Relaxed structures from a DFT study of the etch step (*Si)(*SiH)2SiCl + HCl(g) → (*SiH)2SiCl2 + *SiH (HCl breaking the Si-Si back bond) on Si(110), with one H on each top Si atom

They can include metastable forms, forms that only their symmetry keeps from distorting, and reference structures, such as a clean host or a free molecule. Many lattices were held, and may come from another functional. Learned potentials proposed many of the starting structures, and made any amorphous part.

A slab (2 Cl, 24 H and 60 Si atoms), relaxed in r2SCAN+rVV10 with the first 24 atoms held:
86
Lattice="11.531 0 0 0 10.8715 0 0 0 25" pbc="T T F"
H 0 0.874 6
H 3.844 0.874 6
H 7.687 0.874 6
H 1.922 3.203 6
H 5.766 3.203 6
H 9.609 3.203 6
H 0 6.309 6
H 3.844 6.309 6
H 7.687 6.309 6
H 1.922 8.639 6
H 5.766 8.639 6
H 9.609 8.639 6
Si 0 0 7.214
Si 3.844 0 7.214
Si 7.687 0 7.214
Si 1.922 4.077 7.214
Si 5.766 4.077 7.214
Si 9.609 4.077 7.214
Si 0 5.436 7.214
Si 3.844 5.436 7.214
Si 7.687 5.436 7.214
Si 1.922 9.513 7.214
Si 5.766 9.513 7.214
Si 9.609 9.513 7.214
Si 0 1.362 9.125
Si 3.844 1.359 9.128
Si 7.688 1.36 9.127
Si 1.923 2.717 9.126
Si 5.766 2.717 9.127
Si 9.608 2.717 9.126
Si 0 6.795 9.127
Si 3.844 6.795 9.125
Si 7.687 6.795 9.125
Si 1.922 8.154 9.127
Si 5.766 8.154 9.126
Si 9.61 8.154 9.126
Si 0.001 0.006 11.044
Si 3.844 0.004 11.049
Si 7.688 0.004 11.047
Si 1.924 4.072 11.046
Si 5.766 4.076 11.048
Si 9.609 4.072 11.046
Si 0.001 5.427 11.04
Si 3.844 5.433 11.04
Si 7.688 5.433 11.04
Si 1.92 9.518 11.04
Si 5.766 9.519 11.039
Si 9.612 9.518 11.04
Si 3.842 6.806 12.946
Si 7.692 6.807 12.945
Si 1.914 8.15 12.949
Si 9.62 8.15 12.949
Si 0.001 1.357 12.969
Si 3.842 1.355 12.977
Si 7.691 1.355 12.975
Si 1.923 2.717 12.969
Si 5.767 2.713 12.971
Si 9.61 2.717 12.968
Si 0.001 6.782 12.956
Si 5.767 8.16 12.953
Si 5.767 4.137 14.845
Si 1.926 4.087 14.876
Si 9.608 4.087 14.876
Si 0.001 5.425 14.874
Si 3.833 5.452 14.86
Si 7.702 5.452 14.86
Si 1.918 9.501 14.863
Si 5.768 9.532 14.86
Si 9.617 9.502 14.862
Si 0.002 10.85 14.871
Si 3.829 10.85 14.884
Si 7.707 10.852 14.882
H 0.002 0.845 16.088
H 3.796 0.828 16.107
H 7.742 0.835 16.101
H 1.941 3.221 16.093
H 9.594 3.221 16.093
H 0.001 6.306 16.081
H 3.852 6.318 16.078
H 7.682 6.317 16.078
H 1.914 8.623 16.071
H 5.769 8.62 16.053
H 9.619 8.623 16.071
Cl 5.767 3.007 16.598
H 5.884 9.606 17.773
Cl 5.929 10.538 18.655

A slab (2 Cl, 24 H and 60 Si atoms), relaxed in r2SCAN+rVV10 with the first 24 atoms held:
86
Lattice="11.531 0 0 0 10.8715 0 0 0 25" pbc="T T F"
H 0 0.874 6
H 3.844 0.874 6
H 7.687 0.874 6
H 1.922 3.203 6
H 5.766 3.203 6
H 9.609 3.203 6
H 0 6.309 6
H 3.844 6.309 6
H 7.687 6.309 6
H 1.922 8.639 6
H 5.766 8.639 6
H 9.609 8.639 6
Si 0 0 7.214
Si 3.844 0 7.214
Si 7.687 0 7.214
Si 1.922 4.077 7.214
Si 5.766 4.077 7.214
Si 9.609 4.077 7.214
Si 0 5.436 7.214
Si 3.844 5.436 7.214
Si 7.687 5.436 7.214
Si 1.922 9.513 7.214
Si 5.766 9.513 7.214
Si 9.609 9.513 7.214
Si -0.001 1.361 9.125
Si 3.843 1.359 9.128
Si 7.687 1.359 9.128
Si 1.922 2.717 9.127
Si 5.765 2.716 9.128
Si 9.608 2.716 9.124
Si 0 6.795 9.126
Si 3.844 6.796 9.125
Si 7.686 6.796 9.125
Si 1.922 8.154 9.126
Si 5.765 8.155 9.127
Si 9.609 8.154 9.127
Si 0 0.005 11.043
Si 3.844 0.004 11.049
Si 7.687 0.003 11.048
Si 1.923 4.073 11.046
Si 5.765 4.077 11.047
Si 9.607 4.074 11.04
Si 0 5.428 11.039
Si 3.843 5.434 11.042
Si 7.687 5.434 11.039
Si 1.92 9.518 11.039
Si 5.765 9.517 11.044
Si 9.611 9.517 11.04
Si 3.841 6.808 12.946
Si 7.688 6.808 12.944
Si 1.912 8.151 12.949
Si 9.618 8.151 12.95
Si -0.001 1.357 12.967
Si 3.838 1.354 12.979
Si 7.692 1.354 12.976
Si 1.92 2.718 12.969
Si 5.765 2.708 12.968
Si 9.609 2.718 12.959
Si 0 6.785 12.953
Si 5.765 8.164 12.964
Si 5.769 4.148 14.828
Si 1.92 4.086 14.878
Si 9.612 4.085 14.865
Si 0 5.43 14.871
Si 3.827 5.451 14.861
Si 7.708 5.453 14.859
Si 1.913 9.504 14.861
Si 5.766 9.522 14.882
Si 9.616 9.503 14.863
Si 3.83 10.845 14.882
Si 7.701 10.846 14.88
Si 11.53 10.854 14.872
H 3.788 0.826 16.103
H 7.745 0.828 16.101
H 11.528 0.85 16.089
H 1.922 3.223 16.098
H 9.607 3.211 16.074
H 3.856 6.314 16.08
H 7.682 6.316 16.078
H 11.523 6.303 16.083
H 1.907 8.624 16.07
H 5.768 8.636 16.086
H 9.62 8.628 16.074
Cl 5.747 3.017 16.606
H 7.763 2.732 17.981
Cl 8.7 2.436 18.811

A slab (2 Cl, 24 H and 60 Si atoms), relaxed in r2SCAN+rVV10 with the first 24 atoms held:
86
Lattice="11.531 0 0 0 10.8715 0 0 0 25" pbc="T T F"
H 0 0.874 6
H 3.844 0.874 6
H 7.687 0.874 6
H 1.922 3.203 6
H 5.766 3.203 6
H 9.609 3.203 6
H 0 6.309 6
H 3.844 6.309 6
H 7.687 6.309 6
H 1.922 8.639 6
H 5.766 8.639 6
H 9.609 8.639 6
Si 0 0 7.214
Si 3.844 0 7.214
Si 7.687 0 7.214
Si 1.922 4.077 7.214
Si 5.766 4.077 7.214
Si 9.609 4.077 7.214
Si 0 5.436 7.214
Si 3.844 5.436 7.214
Si 7.687 5.436 7.214
Si 1.922 9.513 7.214
Si 5.766 9.513 7.214
Si 9.609 9.513 7.214
Si 0 1.362 9.124
Si 3.844 1.359 9.128
Si 7.687 1.359 9.126
Si 1.923 2.717 9.126
Si 5.766 2.717 9.128
Si 9.608 2.717 9.126
Si 0 6.795 9.127
Si 3.844 6.795 9.125
Si 7.687 6.796 9.125
Si 1.922 8.153 9.126
Si 5.765 8.154 9.127
Si 9.61 8.153 9.127
Si 0.001 0.004 11.04
Si 3.844 0.003 11.049
Si 7.687 0.002 11.044
Si 1.923 4.074 11.045
Si 5.765 4.077 11.049
Si 9.608 4.074 11.044
Si 0 5.43 11.041
Si 3.843 5.433 11.04
Si 7.688 5.435 11.042
Si 1.921 9.516 11.04
Si 5.765 9.516 11.043
Si 9.611 9.517 11.041
Si 3.842 6.803 12.948
Si 7.691 6.811 12.946
Si 0.001 1.356 12.963
Si 3.84 1.353 12.978
Si 7.688 1.352 12.97
Si 1.922 2.716 12.966
Si 5.765 2.71 12.97
Si 9.608 2.712 12.961
Si 11.53 6.788 12.956
Si 1.914 8.15 12.951
Si 5.763 8.161 12.962
Si 9.618 8.158 12.958
Si 5.768 4.134 14.844
Si 1.923 4.082 14.876
Si 9.605 4.095 14.858
Si 0.003 5.428 14.872
Si 3.83 5.447 14.863
Si 7.697 5.455 14.858
Si 1.914 9.504 14.863
Si 5.762 9.516 14.879
Si 9.615 9.512 14.874
Si 3.831 10.845 14.882
Si 7.692 10.844 14.87
Si 0.002 10.857 14.87
H 3.793 0.828 16.102
H 7.707 0.841 16.079
H 0.014 0.863 16.078
H 1.928 3.217 16.093
H 9.594 3.228 16.08
H 3.85 6.311 16.08
H 7.684 6.313 16.08
H 11.526 6.302 16.083
H 1.906 8.626 16.072
H 5.769 8.633 16.084
H 9.619 8.632 16.081
Cl 5.789 3.018 16.611
H 9.247 1.948 17.604
Cl 9.447 1.116 18.561

A slab (2 Cl, 24 H and 60 Si atoms), relaxed in r2SCAN+rVV10 with the first 24 atoms held:
86
Lattice="11.531 0 0 0 10.8715 0 0 0 25" pbc="T T F"
H 0 0.874 6
H 3.844 0.874 6
H 7.687 0.874 6
H 1.922 3.203 6
H 5.766 3.203 6
H 9.609 3.203 6
H 0 6.309 6
H 3.844 6.309 6
H 7.687 6.309 6
H 1.922 8.639 6
H 5.766 8.639 6
H 9.609 8.639 6
Si 0 0 7.214
Si 3.844 0 7.214
Si 7.687 0 7.214
Si 1.922 4.077 7.214
Si 5.766 4.077 7.214
Si 9.609 4.077 7.214
Si 0 5.436 7.214
Si 3.844 5.436 7.214
Si 7.687 5.436 7.214
Si 1.922 9.513 7.214
Si 5.766 9.513 7.214
Si 9.609 9.513 7.214
Si -0.001 1.362 9.125
Si 3.843 1.36 9.127
Si 7.687 1.36 9.127
Si 1.922 2.717 9.126
Si 5.765 2.717 9.127
Si 9.608 2.717 9.126
Si 0 6.794 9.127
Si 3.844 6.795 9.126
Si 7.686 6.795 9.126
Si 1.921 8.153 9.126
Si 5.765 8.154 9.126
Si 9.609 8.153 9.126
Si -0.001 0.005 11.043
Si 3.843 0.003 11.046
Si 7.686 0.003 11.046
Si 1.922 4.073 11.046
Si 5.764 4.075 11.049
Si 9.606 4.073 11.046
Si -0.001 5.427 11.04
Si 3.843 5.433 11.042
Si 7.685 5.433 11.041
Si 1.919 9.517 11.039
Si 5.765 9.518 11.041
Si 9.61 9.518 11.039
Si 3.842 6.809 12.946
Si 7.685 6.809 12.945
Si 1.912 8.15 12.949
Si 9.616 8.151 12.948
Si 3.838 1.35 12.975
Si 7.689 1.351 12.976
Si 11.529 1.358 12.967
Si 1.921 2.716 12.967
Si 5.763 2.707 12.969
Si 9.606 2.716 12.968
Si 11.529 6.785 12.953
Si 5.763 8.169 12.962
Si 5.764 4.137 14.837
Si 1.922 4.086 14.874
Si 9.605 4.088 14.874
Si 11.529 5.427 14.87
Si 3.829 5.45 14.857
Si 7.698 5.451 14.857
Si 1.914 9.504 14.861
Si 5.763 9.523 14.887
Si 9.612 9.503 14.861
Si 3.828 10.848 14.883
Si 7.698 10.848 14.884
Si 11.528 10.85 14.869
H 3.774 0.844 16.093
H 7.752 0.843 16.094
H 11.528 0.846 16.086
H 1.933 3.223 16.093
H 9.594 3.224 16.093
H -0.001 6.305 16.079
H 3.853 6.311 16.079
H 7.674 6.313 16.078
H 1.906 8.625 16.07
H 5.763 8.613 16.071
H 9.62 8.623 16.069
Cl 5.763 3.022 16.607
Cl 5.781 10.835 18.505
H 5.629 9.651 18.963

A slab (2 Cl, 24 H and 60 Si atoms), relaxed in r2SCAN+rVV10 with the first 24 atoms held:
86
Lattice="11.531 0 0 0 10.8715 0 0 0 25" pbc="T T F"
H 0 0.874 6
H 3.844 0.874 6
H 7.687 0.874 6
H 1.922 3.203 6
H 5.766 3.203 6
H 9.609 3.203 6
H 0 6.31 6
H 3.844 6.31 6
H 7.687 6.31 6
H 1.922 8.639 6
H 5.766 8.639 6
H 9.609 8.639 6
Si 0 0 7.214
Si 3.844 0 7.214
Si 7.687 0 7.214
Si 1.922 4.077 7.214
Si 5.766 4.077 7.214
Si 9.609 4.077 7.214
Si 0 5.436 7.214
Si 3.844 5.436 7.214
Si 7.687 5.436 7.214
Si 1.922 9.513 7.214
Si 5.766 9.513 7.214
Si 9.609 9.513 7.214
Si 0 1.36 9.127
Si 3.84 1.356 9.127
Si 7.691 1.356 9.127
Si 1.922 2.719 9.129
Si 5.766 2.706 9.104
Si 9.61 2.718 9.129
Si 0 6.795 9.128
Si 3.842 6.797 9.131
Si 7.689 6.798 9.131
Si 1.92 8.156 9.129
Si 5.766 8.152 9.125
Si 9.612 8.156 9.129
Si 1.925 4.08 11.046
Si 5.765 4.076 10.997
Si 9.607 4.08 11.045
Si 0 5.434 11.047
Si 3.847 5.434 11.05
Si 7.683 5.433 11.049
Si 5.766 9.513 11.04
Si 3.842 10.866 11.045
Si 7.69 10.866 11.045
Si 0.001 0.009 11.052
Si 1.916 9.51 11.051
Si 9.616 9.51 11.05
Si 5.766 2.687 12.872
Si 0 1.386 12.965
Si 3.839 1.35 12.967
Si 7.693 1.351 12.966
Si 1.937 2.728 12.967
Si 9.595 2.728 12.967
Si -0.001 6.778 12.975
Si 3.859 6.793 12.972
Si 7.672 6.792 12.971
Si 1.921 8.141 12.967
Si 9.61 8.141 12.966
Si 5.766 8.167 12.964
H 5.765 3.638 14.024
Si 0 0.006 14.855
Si 1.952 4.071 14.892
Si 9.58 4.071 14.892
Si 0 5.393 14.88
Si 1.911 9.526 14.863
Si 5.766 9.528 14.878
Si 9.62 9.526 14.863
Si 3.837 10.857 14.879
Si 7.694 10.858 14.878
Si 3.715 5.63 15.018
Si 7.817 5.63 15.017
H 3.211 6.671 15.965
H 8.32 6.672 15.963
H -0.001 0.864 16.079
H 3.81 0.85 16.094
H 7.72 0.85 16.093
H 1.948 3.194 16.1
H 9.583 3.193 16.099
Si 5.766 5.045 16.065
H 0 6.269 16.091
H 5.768 8.64 16.079
H 1.879 8.686 16.096
H 9.651 8.687 16.096
Cl 5.767 3.083 16.729
Cl 5.767 6.171 17.806
